Relaxed point defects in PbSnP2S6 (P21)

Each is one defect in a periodic cell, named by the atoms that it adds and removes. Nearby atoms may have rearranged, and its site needn't be the most stable one. Unless it was free, the lattice is the bulk crystal's, which may come from another functional.

One interstitial Sn atom (P12Pb6S36Sn7, charge +3, atomic moments summing to 0.7 μB), loosely relaxed in r2SCAN:
61
Lattice="6.6479 7.6297 0.01 6.4457 0 9.3994 6.8502 -7.6297 -9.3793" pbc="T T T"
S 9.905 -1.108 -7.219
S 7.185 -5.411 -6.847
S 12.973 -1.469 -6.527
P 11.494 -0.117 -6.352
Pb 12.201 -3.946 -4.817
S 9.106 -3.044 -4.843
Pb 14.871 -0.231 -4.592
S 11.082 0.678 -4.558
Pb 5.329 -4.101 -4.536
Pb 8.098 -0.157 -4.444
P 8.794 -3.858 -3.057
P 8.793 3.759 -2.999
S 7.431 -5.35 -2.853
S 7.356 2.332 -2.822
S 13 -1.549 -2.736
S 6.247 -1.68 -2.633
S 10.521 -4.402 -2.096
S 10.474 3.154 -2.042
P 7.955 -2.275 -1.755
P 14.624 -2.259 -1.792
S 16.111 -0.872 -1.838
S 9.3 -0.763 -1.807
S 2.702 -0.744 -1.782
P 7.998 5.382 -1.71
Sn 15.702 2.086 -0.292
S 12.103 -6.843 -0.168
S 5.673 0.775 -0.145
S 11.995 0.766 -0.149
Sn 4.55 -1.776 0.045
Sn 8.537 2 -0.01
S 7.885 -3.096 0.122
S 14.236 -2.959 0.092
S 7.712 4.592 0.134
Sn 10.724 -2.015 0.178
Sn 2.05 1.834 0.281
Sn 14.174 -0.292 0.962
P 11.934 -6.096 1.692
P 5.39 1.584 1.682
P 11.858 1.656 1.702
S 3.967 3.045 1.771
S 10.533 3.117 1.843
S 10.443 -4.703 1.858
S 2.892 -0.569 1.958
S 9.409 -0.645 2.099
S 13.702 2.035 2.476
S 7.088 2.239 2.573
S 12.588 -1.449 2.8
S 5.945 -1.515 2.862
P 4.591 -0.025 2.971
P 11.115 0.003 2.985
S 8.866 -3.064 4.581
S 8.906 4.517 4.591
Pb 7.844 -0.152 4.763
S 10.877 0.699 4.831
S 4.312 0.777 4.782
Pb 11.74 3.671 4.833
P 8.579 3.683 6.412
S 7.103 2.314 6.484
S 12.721 5.995 6.781
S 10.255 3.078 7.356
Sn 11.246 5.646 9.207

One interstitial Sn atom (P12Pb6S36Sn7, charge -1, atomic moments summing to 0.6 μB), loosely relaxed in r2SCAN:
61
Lattice="6.6479 7.6297 0.01 6.4457 0 9.3994 6.8502 -7.6297 -9.3793" pbc="T T T"
P 5.792 -6.204 -7.617
S 7.382 -5.521 -6.588
P 11.531 -0.161 -6.352
S 12.903 -1.603 -6.319
S 9.048 -2.946 -4.869
Pb 5.418 -4.146 -4.757
Pb 12.022 -3.956 -4.751
Pb 8.196 -0.057 -4.67
S 11.153 0.705 -4.548
Pb 14.953 -0.159 -4.192
P 8.776 -3.694 -3.014
P 8.773 3.749 -3.046
S 7.356 2.303 -2.895
S 7.4 -5.183 -2.847
S 6.239 -1.478 -2.752
S 13.29 -1.658 -2.457
S 10.525 -4.148 -2.101
S 10.445 3.176 -2.088
S 2.684 -0.813 -1.863
P 7.883 -2.079 -1.782
S 9.358 -0.68 -1.801
S 16.576 0.15 -1.815
P 7.95 5.347 -1.743
P 14.862 -2.626 -1.451
Sn 17.596 -1.692 -0.454
S 5.657 0.763 -0.145
S 11.882 1.229 -0.134
S 13.939 -3.752 0.028
S 7.667 -2.9 0.034
Sn 10.559 -2.326 0.025
Sn 15.411 1.443 0.018
S 12.736 -7.098 0.07
Sn 4.698 -1.806 0.102
Sn 8.73 2.079 0.058
S 7.627 4.576 0.085
Sn 2.18 1.665 0.168
Sn 13.312 -0.957 0.347
S 10.745 -4.804 1.744
P 5.391 1.588 1.683
P 11.841 1.825 1.79
S 3.979 3.029 1.798
S 2.919 -0.714 1.986
S 9.401 -0.571 2.022
S 16.237 -0.618 2.037
S 10.418 3.246 1.959
S 7.082 2.224 2.589
S 13.561 2.319 2.686
S 5.995 -1.534 2.758
P 4.604 -0.077 2.919
S 12.549 -1.323 2.976
P 11.054 0.088 2.958
S 8.875 -3.093 4.525
Pb 7.894 -0.169 4.738
S 8.962 4.621 4.744
S 4.378 0.663 4.753
S 10.718 0.815 4.792
Pb 11.814 3.679 4.816
S 7.125 2.171 6.314
P 8.605 3.545 6.428
S 12.701 5.978 6.709
S 10.286 2.826 7.292

One interstitial P atom (P13Pb6S36Sn6, charge +1), loosely relaxed in r2SCAN:
61
Lattice="6.6479 7.6297 0.01 6.4457 0 9.3994 6.8502 -7.6297 -9.3793" pbc="T T T"
S 7.616 -5.785 -6.875
S 12.822 -1.506 -6.519
P 11.432 -0.047 -6.363
P 7.512 -3.708 -6.194
S 9.1 -3.348 -4.911
Pb 12.216 -4.119 -4.764
S 11.154 0.761 -4.559
Pb 5.225 -3.822 -4.517
Pb 8.155 0.029 -4.52
Pb 14.752 -0.303 -4.425
P 8.657 3.703 -2.977
P 8.749 -4.042 -2.898
S 7.205 2.277 -2.899
S 13.891 2.273 -2.818
S 6.35 -1.592 -2.727
S 12.928 -1.681 -2.618
S 10.441 -4.617 -2.027
S 10.296 3.067 -1.993
S 9.454 -0.865 -1.94
P 8.017 -2.263 -1.785
S 2.677 -0.879 -1.846
S 15.986 -0.777 -1.761
P 14.626 -2.287 -1.698
P 7.878 5.34 -1.706
S 5.6 0.765 -0.168
S 12.353 -6.885 -0.091
S 12.285 0.879 -0.111
Sn 2.221 1.933 -0.103
S 14.411 -3.102 0.13
S 7.72 -3.004 0.084
Sn 4.637 -1.853 0.098
Sn 8.647 1.991 0.074
Sn 15.209 2.02 0.074
S 7.565 4.549 0.122
Sn 17.884 -1.793 0.158
Sn 11.35 -1.71 0.243
P 12.088 -6.08 1.723
P 5.348 1.555 1.662
P 11.945 1.731 1.696
S 3.955 3.03 1.748
S 10.521 3.18 1.729
S 10.874 -4.507 1.883
S 2.896 -0.723 1.927
S 9.477 -0.547 1.934
S 16.19 -0.566 2.051
S 7.051 2.184 2.582
S 13.641 2.352 2.605
S 5.984 -1.502 2.776
S 12.52 -1.279 2.879
P 4.546 -0.087 2.918
P 11.081 0.138 2.971
S 8.849 4.569 4.549
S 8.68 -3.106 4.586
S 4.234 0.697 4.74
Pb 11.846 3.785 4.72
S 10.715 0.898 4.778
Pb 7.878 -0.231 4.872
P 8.609 3.757 6.379
S 7.186 2.301 6.494
S 12.653 6.033 6.768
S 10.306 3.181 7.291

One interstitial P atom (P13Pb6S36Sn6, charge +3), loosely relaxed in r2SCAN:
61
Lattice="6.6479 7.6297 0.01 6.4457 0 9.3994 6.8502 -7.6297 -9.3793" pbc="T T T"
S 7.194 -5.42 -6.735
S 12.79 -1.53 -6.565
P 11.407 -0.058 -6.446
Pb 12.073 -4.048 -4.88
Pb 14.697 -0.078 -4.804
S 9.122 -3.138 -4.727
S 10.999 0.652 -4.638
Pb 5.327 -3.971 -4.506
Pb 7.956 -0.131 -4.521
P 8.723 -3.976 -2.963
P 8.736 3.732 -3
S 13.952 2.223 -2.833
S 7.303 2.312 -2.833
S 12.933 -1.59 -2.674
S 6.22 -1.692 -2.643
S 10.415 3.136 -2.045
S 10.369 -4.603 -1.904
S 2.713 -0.793 -1.805
S 9.276 -0.833 -1.77
P 7.913 -2.307 -1.729
P 14.485 -2.348 -1.685
P 7.952 5.385 -1.746
S 15.974 -0.795 -1.423
S 12.283 -6.857 -0.157
S 11.969 0.84 -0.192
Sn 1.953 1.9 -0.184
S 5.677 0.728 -0.101
Sn 8.71 1.854 -0.004
Sn 5.044 5.373 -0.032
S 7.558 -3.171 0.136
S 14.123 -3.195 0.102
Sn 4.479 -1.789 0.095
Sn 11.262 -1.743 0.14
Sn 15.579 2.389 0.135
S 7.685 4.565 0.117
P 15 -0.103 0.349
P 12.036 -6.084 1.655
P 5.373 1.559 1.709
P 11.93 1.598 1.681
S 10.609 -4.591 1.821
S 3.983 3.041 1.765
S 10.564 3.078 1.873
S 2.852 -0.645 2.027
S 9.46 -0.632 2.038
S 16.075 -0.859 2.061
S 13.72 2.123 2.505
S 7.073 2.198 2.627
S 12.562 -1.505 2.832
S 5.954 -1.484 2.89
P 4.529 -0.043 3.007
P 11.166 -0.044 2.981
S 8.823 -3.096 4.565
Pb 11.858 3.676 4.571
Pb 7.969 -0.192 4.666
S 9.035 4.698 4.674
S 10.925 0.725 4.815
S 4.182 0.754 4.82
P 8.673 3.795 6.43
S 7.27 2.332 6.471
S 12.679 6.023 6.806
S 10.29 3.172 7.473

One interstitial P atom (P13Pb6S36Sn6, charge +5), loosely relaxed in r2SCAN:
61
Lattice="6.6479 7.6297 0.01 6.4457 0 9.3994 6.8502 -7.6297 -9.3793" pbc="T T T"
S 7.206 -5.311 -6.749
S 12.753 -1.401 -6.593
P 11.364 0.065 -6.486
Pb 12.049 -3.981 -4.971
Pb 14.8 -0.024 -4.897
S 9.17 -3.158 -4.753
Pb 7.971 0.117 -4.676
S 10.907 0.784 -4.681
Pb 5.366 -3.947 -4.393
P 8.802 -4.057 -3.025
S 12.897 -1.386 -2.997
P 8.797 3.766 -2.964
S 14.013 2.156 -2.874
S 7.386 2.314 -2.805
S 6.537 -1.571 -2.557
S 10.474 -4.748 -2.032
S 10.483 3.226 -1.989
P 14.262 -2.209 -1.846
P 8.085 -2.466 -1.65
S 2.673 -0.763 -1.737
P 7.907 5.375 -1.703
S 9.659 -1.169 -1.486
S 15.863 -0.857 -1.368
S 12.286 -6.81 -0.16
S 5.683 0.768 -0.166
S 13.493 -3.005 -0.119
S 11.96 0.757 -0.129
Sn 15.738 2.33 -0.021
S 7.546 -3.383 0.126
Sn 4.598 -1.77 0.093
Sn 8.658 1.873 0.095
Sn 4.952 5.194 0.138
S 7.622 4.533 0.152
Sn 11.35 -1.654 0.427
P 14.965 -0.062 0.391
P 12.075 -5.956 1.628
S 10.628 -4.42 1.69
P 5.427 1.56 1.667
P 11.916 1.567 1.77
S 4.036 3.053 1.781
S 2.89 -0.637 1.949
S 10.554 3.039 1.899
S 9.496 -0.783 2.053
S 16.064 -0.844 2.068
S 7.152 2.148 2.57
S 13.691 2.116 2.581
S 12.565 -1.55 2.828
S 5.956 -1.519 2.848
P 4.561 -0.041 2.954
P 11.15 -0.089 3.066
S 8.864 -3.062 4.604
Pb 11.792 3.706 4.677
S 8.954 4.659 4.699
Pb 7.797 -0.25 4.765
S 4.265 0.752 4.773
S 10.94 0.638 4.891
S 7.184 2.308 6.503
P 8.566 3.797 6.47
S 12.683 6.038 6.786
S 10.18 3.197 7.529
Sn 8.229 1.563 9.05

One interstitial P atom (P13Pb6S36Sn6, charge -1), loosely relaxed in r2SCAN:
61
Lattice="6.6479 7.6297 0.01 6.4457 0 9.3994 6.8502 -7.6297 -9.3793" pbc="T T T"
S 7.351 -5.447 -6.862
S 12.924 -1.531 -6.558
P 11.523 -0.081 -6.437
Pb 5.468 -3.961 -4.937
S 9.259 -2.918 -4.821
Pb 14.795 -0.127 -4.767
Pb 8.281 0.007 -4.822
Pb 12.139 -4.044 -4.733
S 11.347 0.721 -4.611
P 8.904 -3.71 -3.014
S 7.476 -5.144 -2.938
S 7.311 2.3 -2.9
P 8.709 3.749 -2.929
S 5.251 -2.127 -2.788
P 6.777 -0.789 -2.554
S 12.968 -1.643 -2.515
S 10.539 -4.409 -2.019
S 16.06 -0.763 -1.789
S 10.276 3.044 -1.838
P 14.693 -2.253 -1.672
P 8.244 -2.034 -1.703
S 9.775 -0.702 -1.733
P 7.795 5.319 -1.659
S 2.458 -0.787 -1.585
Sn 4.451 -2.188 -0.302
S 12.345 -6.903 -0.175
Sn 15.375 2.134 -0.177
S 5.559 0.735 -0.062
S 12.361 0.798 -0.083
Sn 8.411 1.813 -0.118
Sn 11.482 -1.8 -0.006
Sn 17.862 -1.812 -0.021
S 7.771 -2.946 0.061
Sn 2.146 1.991 0.099
S 7.5 4.402 0.123
S 14.492 -3.044 0.184
P 12.074 -6.087 1.643
S 10.665 -4.632 1.744
P 11.983 1.583 1.74
P 5.317 1.508 1.767
S 10.495 2.939 1.816
S 3.952 3.015 1.899
S 16.282 -0.639 1.996
S 9.591 -0.791 2.1
S 2.804 -0.691 2.185
S 13.65 2.313 2.629
S 7.033 2.112 2.674
S 5.957 -1.541 2.948
S 12.741 -1.422 2.989
P 11.213 -0.064 3.037
P 4.524 -0.112 3.053
Pb 11.723 3.623 4.56
S 8.865 4.57 4.621
S 8.916 -3.096 4.658
Pb 7.885 -0.238 4.741
S 10.832 0.776 4.822
S 4.267 0.756 4.862
P 8.614 3.731 6.441
S 7.175 2.315 6.547
S 12.607 5.949 6.743
S 10.29 3.12 7.362

One interstitial P atom (P13Pb6S36Sn6, charge -3), loosely relaxed in r2SCAN:
61
Lattice="6.6479 7.6297 0.01 6.4457 0 9.3994 6.8502 -7.6297 -9.3793" pbc="T T T"
P 5.667 -6.092 -7.6
S 7.355 -5.521 -6.646
S 12.958 -1.534 -6.497
P 11.498 -0.135 -6.39
Pb 5.32 -4.112 -4.862
S 8.954 -3.039 -4.856
Pb 14.829 -0.234 -4.611
S 11.162 0.654 -4.56
Pb 12.1 -3.847 -4.539
Pb 8.208 -0.214 -4.519
P 8.743 3.711 -3.054
P 8.815 -3.818 -2.994
S 7.295 2.295 -2.96
S 7.456 -5.348 -2.823
S 13.031 -1.654 -2.77
S 6.222 -1.617 -2.721
S 10.578 -4.302 -2.18
S 10.404 3.069 -2.138
S 2.75 -0.865 -1.936
S 16.316 -0.808 -1.919
S 9.294 -0.735 -1.9
P 7.989 5.34 -1.755
P 7.91 -2.195 -1.748
P 14.558 -2.109 -1.39
Sn 15.381 1.293 -0.476
S 12.404 -6.872 -0.055
S 5.643 0.758 -0.114
S 11.535 0.989 -0.057
Sn 2.22 1.786 -0.062
Sn 18.04 -1.772 0.037
S 14.113 -3.687 0.062
S 7.576 -2.948 0.064
Sn 4.908 -1.872 0.092
Sn 8.852 1.847 0.127
S 7.696 4.573 0.067
P 14.071 -0.816 0.237
Sn 11.679 -1.801 0.294
P 5.347 1.599 1.718
P 11.741 1.727 1.815
S 3.908 3.012 1.758
S 10.715 -4.661 1.908
S 2.878 -0.697 2.041
S 16.244 -0.699 1.976
S 10.391 3.228 1.975
S 9.225 -0.509 2.188
S 13.525 2.206 2.532
S 7.021 2.263 2.614
S 5.972 -1.496 2.814
S 12.328 -1.374 3.009
P 4.541 -0.056 2.966
P 10.919 0.088 3.084
S 8.843 -3.087 4.523
S 8.99 4.671 4.706
Pb 7.869 -0.098 4.812
S 4.316 0.719 4.788
Pb 11.832 3.71 4.769
S 10.697 0.895 4.912
S 7.216 2.389 6.425
P 8.596 3.901 6.549
S 12.717 5.985 6.755
S 10.282 3.172 7.419

One interstitial P atom (P13Pb6S36Sn6, charge +2, atomic moments summing to 0.6 μB), loosely relaxed in r2SCAN:
61
Lattice="6.6479 7.6297 0.01 6.4457 0 9.3994 6.8502 -7.6297 -9.3793" pbc="T T T"
S 9.724 -1.095 -7.28
S 7.172 -5.472 -6.769
S 12.865 -1.556 -6.533
P 11.447 -0.122 -6.435
Pb 11.984 -4.079 -4.776
S 9.026 -3.101 -4.784
Pb 14.686 -0.078 -4.756
Pb 5.384 -3.975 -4.623
Pb 8.009 -0.176 -4.563
S 11.051 0.65 -4.646
P 8.744 -3.876 -2.956
P 8.758 3.741 -3.025
S 7.324 2.322 -2.858
S 7.317 -5.315 -2.826
S 6.226 -1.602 -2.687
S 12.947 -1.597 -2.657
S 10.436 3.136 -2.069
S 10.436 -4.446 -1.996
S 9.329 -0.755 -1.856
S 2.725 -0.788 -1.826
P 7.978 5.382 -1.754
P 7.913 -2.195 -1.737
P 14.464 -2.403 -1.644
S 15.957 -0.894 -1.306
S 12.262 -6.904 -0.163
S 12.021 0.855 -0.194
Sn 1.93 1.837 -0.158
S 5.682 0.739 -0.072
Sn 8.786 1.874 -0.073
Sn 15.393 2.364 0.037
Sn 5.078 5.342 -0.039
S 14.028 -3.321 0.092
Sn 4.564 -1.782 0.109
Sn 11.193 -1.74 0.099
S 7.73 4.561 0.101
S 7.596 -2.871 0.152
P 15.047 -0.255 0.534
P 11.972 -6.109 1.64
P 5.364 1.571 1.742
P 11.928 1.616 1.677
S 10.572 -4.62 1.804
S 3.948 3.023 1.787
S 10.557 3.089 1.844
S 2.839 -0.654 2.046
S 9.453 -0.608 2.021
S 13.699 2.17 2.509
S 7.045 2.218 2.673
S 12.542 -1.482 2.832
S 5.937 -1.492 2.905
P 4.516 -0.047 3.018
P 11.152 -0.018 2.973
S 8.847 -3.075 4.552
Pb 11.86 3.666 4.586
Pb 7.957 -0.153 4.664
S 9.033 4.695 4.704
S 4.186 0.732 4.844
S 10.866 0.757 4.801
P 8.656 3.771 6.444
S 7.26 2.298 6.457
S 12.678 5.991 6.812
S 10.269 3.14 7.489

One interstitial P atom (P13Pb6S36Sn6, charge -2, atomic moments summing to 0.5 μB), loosely relaxed in r2SCAN:
61
Lattice="6.6479 7.6297 0.01 6.4457 0 9.3994 6.8502 -7.6297 -9.3793" pbc="T T T"
S 7.331 -5.502 -6.697
S 12.876 -1.528 -6.54
P 11.459 -0.089 -6.44
Pb 5.329 -4.109 -4.811
S 8.976 -3.083 -4.82
Pb 14.802 -0.232 -4.682
S 11.1 0.658 -4.603
Pb 12.094 -3.893 -4.534
Pb 8.163 -0.245 -4.497
P 8.787 -3.868 -2.963
P 8.749 3.717 -3.039
S 7.304 2.298 -2.937
S 12.993 -1.646 -2.817
S 14.079 2.249 -2.809
S 6.222 -1.633 -2.694
S 10.549 -4.375 -2.128
S 10.411 3.086 -2.111
S 2.757 -0.862 -1.909
S 9.301 -0.77 -1.88
S 16.279 -0.832 -1.859
P 7.913 -2.232 -1.726
P 7.995 5.349 -1.742
P 14.549 -2.081 -1.473
Sn 15.483 1.262 -0.296
S 12.373 -6.849 -0.1
S 5.651 0.768 -0.106
S 11.586 0.99 -0.067
Sn 2.291 1.827 -0.056
Sn 18.126 -1.862 -0.004
S 14.382 -3.475 0.143
S 7.585 -2.992 0.081
Sn 4.91 -1.866 0.117
P 13.833 -0.788 0.103
Sn 8.854 1.887 0.107
S 7.686 4.573 0.08
Sn 11.431 -1.825 0.293
P 12.087 -6.057 1.744
P 5.383 1.595 1.734
S 3.956 3.033 1.75
P 11.787 1.713 1.821
S 10.692 -4.626 1.883
S 2.885 -0.676 2.019
S 16.227 -0.673 1.962
S 10.426 3.211 1.959
S 9.267 -0.526 2.178
S 13.569 2.188 2.539
S 7.05 2.258 2.635
S 5.973 -1.493 2.826
S 12.348 -1.41 2.972
P 4.547 -0.054 2.971
P 10.96 0.07 3.085
S 8.855 -3.076 4.544
S 8.975 4.661 4.659
Pb 7.897 -0.09 4.832
S 4.285 0.719 4.791
Pb 11.826 3.715 4.779
S 10.729 0.876 4.91
S 7.208 2.398 6.471
P 8.589 3.913 6.509
S 12.716 5.988 6.769
S 10.29 3.201 7.386

One interstitial P atom (P13Pb6S36Sn6, charge -4, atomic moments summing to 0.6 μB), relaxed in r2SCAN:
61
Lattice="6.6479 7.6297 0.01 6.4457 0 9.3994 6.8502 -7.6297 -9.3793" pbc="T T T"
P 5.741 -6.152 -7.527
S 9.907 -0.727 -7.286
S 7.385 -5.509 -6.553
S 13.044 -1.58 -6.378
P 11.607 -0.191 -6.297
Pb 5.369 -4.139 -4.864
S 8.947 -3.034 -4.809
Pb 12.071 -3.857 -4.527
Pb 8.264 -0.191 -4.514
S 11.223 0.649 -4.488
Pb 14.893 -0.267 -4.348
P 8.734 3.721 -3.057
S 7.301 2.294 -2.95
P 8.789 -3.782 -2.93
S 7.393 -5.278 -2.756
S 13.063 -1.707 -2.729
S 6.233 -1.554 -2.738
S 10.542 -4.254 -2.114
S 10.395 3.102 -2.109
S 2.692 -0.842 -1.947
S 9.325 -0.697 -1.893
S 16.521 -0.252 -1.938
P 7.945 5.342 -1.767
P 7.897 -2.118 -1.734
P 14.5 -2.307 -1.288
Sn 15.276 1.32 -0.371
S 13.67 -3.905 -0.191
Sn 17.775 -1.658 -0.201
S 5.61 0.777 -0.174
S 11.628 1.005 -0.068
Sn 2.22 1.765 -0.043
Sn 8.899 1.875 0.03
S 7.653 4.554 0.037
S 12.551 -6.961 0.055
S 7.55 -2.827 0.09
Sn 4.876 -1.839 0.11
P 14.162 -0.925 0.327
Sn 11.769 -1.914 0.382
P 5.339 1.639 1.651
S 3.897 3.05 1.714
P 11.755 1.73 1.802
S 10.744 -4.746 1.94
S 10.389 3.219 1.944
S 2.858 -0.65 1.961
S 9.244 -0.509 2.132
S 13.514 2.222 2.586
S 7.003 2.285 2.556
S 5.931 -1.479 2.731
P 4.521 -0.01 2.886
S 12.318 -1.372 3.058
P 10.906 0.097 3.064
S 8.854 -3.126 4.509
S 4.33 0.719 4.72
Pb 11.85 3.679 4.714
S 9.077 4.7 4.699
Pb 7.845 -0.133 4.763
S 10.656 0.912 4.886
S 7.237 2.247 6.201
P 8.576 3.805 6.469
S 12.685 5.957 6.701
S 10.247 3.081 7.38

One interstitial S atom (P12Pb6S37Sn6, charge +2), loosely relaxed in r2SCAN:
61
Lattice="6.6479 7.6297 0.01 6.4457 0 9.3994 6.8502 -7.6297 -9.3793" pbc="T T T"
S 7.657 -5.783 -6.847
S 12.825 -1.457 -6.523
P 11.423 -0.01 -6.358
S 7.524 -3.791 -6.131
S 9.093 -3.346 -4.943
Pb 12.276 -4.09 -4.686
Pb 8.122 0.082 -4.493
S 11.131 0.775 -4.546
Pb 5.055 -3.846 -4.435
Pb 14.825 -0.324 -4.399
P 8.631 3.693 -2.956
P 8.729 -4.045 -2.913
S 7.165 2.292 -2.882
S 13.896 2.251 -2.869
S 6.313 -1.578 -2.759
S 12.937 -1.696 -2.621
S 10.464 -4.56 -2.126
S 9.424 -0.877 -1.973
S 10.298 3.054 -2.015
S 2.698 -0.892 -1.872
P 7.976 -2.259 -1.82
P 14.63 -2.303 -1.682
S 15.986 -0.795 -1.742
P 7.876 5.356 -1.71
S 5.575 0.777 -0.154
S 12.377 -6.837 -0.073
S 12.3 0.933 -0.141
Sn 2.324 1.899 -0.131
S 7.67 -3.014 0.04
S 14.391 -3.154 0.119
Sn 4.659 -1.866 0.144
Sn 14.977 1.935 0.07
S 7.57 4.571 0.122
Sn 11.411 -1.766 0.214
Sn 17.956 -1.775 0.214
Sn 8.581 1.949 0.152
P 12.075 -6.034 1.728
P 5.345 1.57 1.682
P 11.934 1.748 1.689
S 3.972 3.062 1.747
S 10.49 3.17 1.746
S 10.936 -4.429 1.91
S 2.883 -0.699 1.945
S 9.513 -0.587 1.904
S 16.192 -0.547 2.047
S 7.072 2.171 2.577
S 13.641 2.382 2.573
S 5.97 -1.496 2.772
S 12.597 -1.26 2.781
P 4.54 -0.071 2.934
P 11.12 0.104 2.931
S 8.693 -3.142 4.591
S 8.836 4.544 4.552
Pb 11.803 3.805 4.726
S 4.245 0.71 4.756
S 10.781 0.839 4.754
Pb 7.919 -0.229 4.875
P 8.612 3.745 6.39
S 7.2 2.276 6.502
S 12.659 6.051 6.753
S 10.319 3.175 7.287

One interstitial S atom (P12Pb6S37Sn6, charge +4), loosely relaxed in r2SCAN:
61
Lattice="6.6479 7.6297 0.01 6.4457 0 9.3994 6.8502 -7.6297 -9.3793" pbc="T T T"
S 9.768 -0.94 -7.223
S 7.233 -5.415 -6.739
S 12.899 -1.557 -6.579
P 11.434 -0.137 -6.381
Pb 12.151 -4.017 -4.851
Pb 14.732 0.055 -4.849
S 9.225 -3.195 -4.624
S 11.165 0.635 -4.568
Pb 5.311 -3.875 -4.488
Pb 8.207 -0.222 -4.497
P 8.753 3.743 -3.03
P 8.676 -4.008 -2.885
S 7.345 2.289 -2.893
S 13.845 2.266 -2.866
S 12.773 -1.742 -2.658
S 6.255 -1.617 -2.672
S 10.429 3.174 -2.062
S 2.665 -0.781 -1.83
S 9.327 -0.836 -1.767
P 7.901 5.389 -1.802
S 10.221 -4.766 -1.742
P 14.347 -2.464 -1.693
P 7.913 -2.259 -1.719
S 15.655 -0.674 -1.479
S 12.298 0.753 -0.243
Sn 1.937 1.82 -0.17
S 12.329 -6.912 -0.124
S 5.635 0.781 -0.143
Sn 8.476 1.843 -0.068
S 14.124 -3.244 0.133
Sn 4.442 -1.796 0.052
S 7.615 4.56 0.064
S 7.49 -3.011 0.174
Sn 11.312 -1.888 0.218
S 14.757 -0.004 0.188
Sn 4.977 5.408 0.281
Sn 15.432 2.526 0.361
P 12.037 1.602 1.644
P 12.075 -6.165 1.698
P 5.365 1.6 1.685
S 10.676 3.048 1.685
S 3.97 3.089 1.759
S 10.647 -4.651 1.888
S 2.825 -0.603 1.991
S 9.558 -0.59 1.962
S 13.859 2.107 2.453
S 7.095 2.204 2.56
S 12.631 -1.501 2.777
S 5.911 -1.458 2.879
P 4.507 -0.01 2.976
P 11.244 -0.032 2.955
S 8.818 -3.093 4.527
Pb 7.999 -0.205 4.66
S 8.976 4.697 4.661
S 10.965 0.724 4.773
S 4.131 0.786 4.79
Pb 11.804 3.799 4.798
P 8.644 3.76 6.403
S 7.239 2.294 6.458
S 12.687 6.057 6.676
S 10.279 3.174 7.409

One interstitial S atom (P12Pb6S37Sn6, charge -2), loosely relaxed in r2SCAN:
61
Lattice="6.6479 7.6297 0.01 6.4457 0 9.3994 6.8502 -7.6297 -9.3793" pbc="T T T"
S 7.343 -5.499 -6.677
S 12.911 -1.536 -6.504
P 11.489 -0.094 -6.389
Pb 5.305 -4.091 -4.842
S 9.01 -3.072 -4.823
Pb 14.791 -0.244 -4.607
S 11.164 0.662 -4.552
Pb 12.134 -3.924 -4.537
Pb 8.152 -0.249 -4.53
P 8.715 3.712 -3.06
P 8.797 -3.843 -2.969
S 7.268 2.295 -2.959
S 7.452 -5.366 -2.801
S 12.994 -1.698 -2.684
S 6.241 -1.611 -2.727
S 10.553 -4.365 -2.116
S 10.376 3.088 -2.136
S 2.76 -0.887 -1.939
S 16.294 -0.889 -1.855
S 9.301 -0.756 -1.869
P 7.969 5.351 -1.764
P 7.905 -2.219 -1.726
P 14.598 -2.097 -1.382
Sn 15.575 1.351 -0.407
S 12.367 -6.861 -0.077
S 5.622 0.742 -0.088
S 11.494 1.058 -0.103
Sn 2.3 1.816 -0.123
S 7.572 -3.004 0.066
Sn 18.175 -1.87 0.101
Sn 11.546 -1.676 0.125
S 13.953 -0.647 0.07
Sn 8.836 1.835 0.098
S 7.668 4.595 0.066
S 14.389 -3.499 0.165
Sn 4.835 -1.875 0.178
P 5.356 1.586 1.746
P 12.101 -6.064 1.776
P 11.746 1.731 1.804
S 3.935 3.023 1.753
S 10.706 -4.631 1.878
S 2.86 -0.693 2.032
S 16.271 -0.665 2.024
S 10.363 3.203 1.982
S 9.293 -0.57 2.127
S 13.533 2.215 2.494
S 7.026 2.235 2.652
S 5.945 -1.499 2.83
S 12.392 -1.392 2.931
P 4.518 -0.058 2.982
P 10.973 0.049 3.048
S 8.822 -3.093 4.514
S 8.925 4.647 4.681
Pb 7.922 -0.119 4.823
S 4.244 0.726 4.798
Pb 11.796 3.709 4.765
S 10.724 0.849 4.877
S 7.213 2.363 6.49
P 8.577 3.902 6.543
S 12.697 6.002 6.753
S 10.294 3.167 7.379

One interstitial S atom (P12Pb6S37Sn6, charge -4), loosely relaxed in r2SCAN:
61
Lattice="6.6479 7.6297 0.01 6.4457 0 9.3994 6.8502 -7.6297 -9.3793" pbc="T T T"
P 5.844 -6.231 -7.488
S 9.914 -0.712 -7.193
S 7.447 -5.57 -6.447
S 13.017 -1.648 -6.21
P 11.621 -0.218 -6.238
Pb 5.385 -4.133 -4.902
S 8.996 -3.035 -4.8
Pb 12.024 -4.023 -4.655
Pb 8.254 -0.196 -4.692
S 11.257 0.67 -4.441
Pb 14.85 -0.206 -4.213
P 8.712 3.735 -3.113
S 7.298 2.293 -3.037
P 8.799 -3.726 -2.905
S 7.39 -5.198 -2.712
S 6.258 -1.492 -2.723
S 13.166 -1.708 -2.455
S 10.543 -4.192 -2.058
S 10.363 3.13 -2.132
S 2.645 -0.849 -1.936
S 9.357 -0.647 -1.912
S 16.63 0.019 -1.921
P 7.896 5.326 -1.801
P 7.922 -2.061 -1.723
P 14.713 -2.351 -1.091
Sn 17.419 -1.942 -0.517
Sn 15.325 1.438 -0.289
S 5.637 0.794 -0.182
Sn 11.672 -1.688 -0.059
S 11.638 1.103 -0.127
Sn 4.856 -1.815 0.018
Sn 2.035 1.651 -0.032
Sn 8.909 1.911 -0.036
S 7.58 4.514 -0.012
S 13.818 -3.803 0.083
S 7.593 -2.778 0.095
S 12.739 -7.098 0.166
S 14.115 -0.808 0.388
P 5.32 1.619 1.647
P 11.768 1.734 1.804
S 3.902 3.04 1.754
S 10.863 -4.805 1.888
S 2.842 -0.697 1.888
S 10.376 3.204 1.944
S 9.314 -0.563 2.071
S 6.987 2.228 2.602
S 13.519 2.246 2.578
S 5.907 -1.506 2.717
P 4.494 -0.057 2.831
S 12.383 -1.387 3.043
P 10.964 0.042 3.03
S 8.888 -3.097 4.472
Pb 7.868 -0.128 4.684
S 4.256 0.669 4.674
S 8.895 4.663 4.729
S 10.648 0.877 4.844
Pb 11.702 3.697 4.779
S 7.206 2.166 6.332
P 8.501 3.766 6.538
S 12.663 5.979 6.643
S 10.292 3.109 7.319
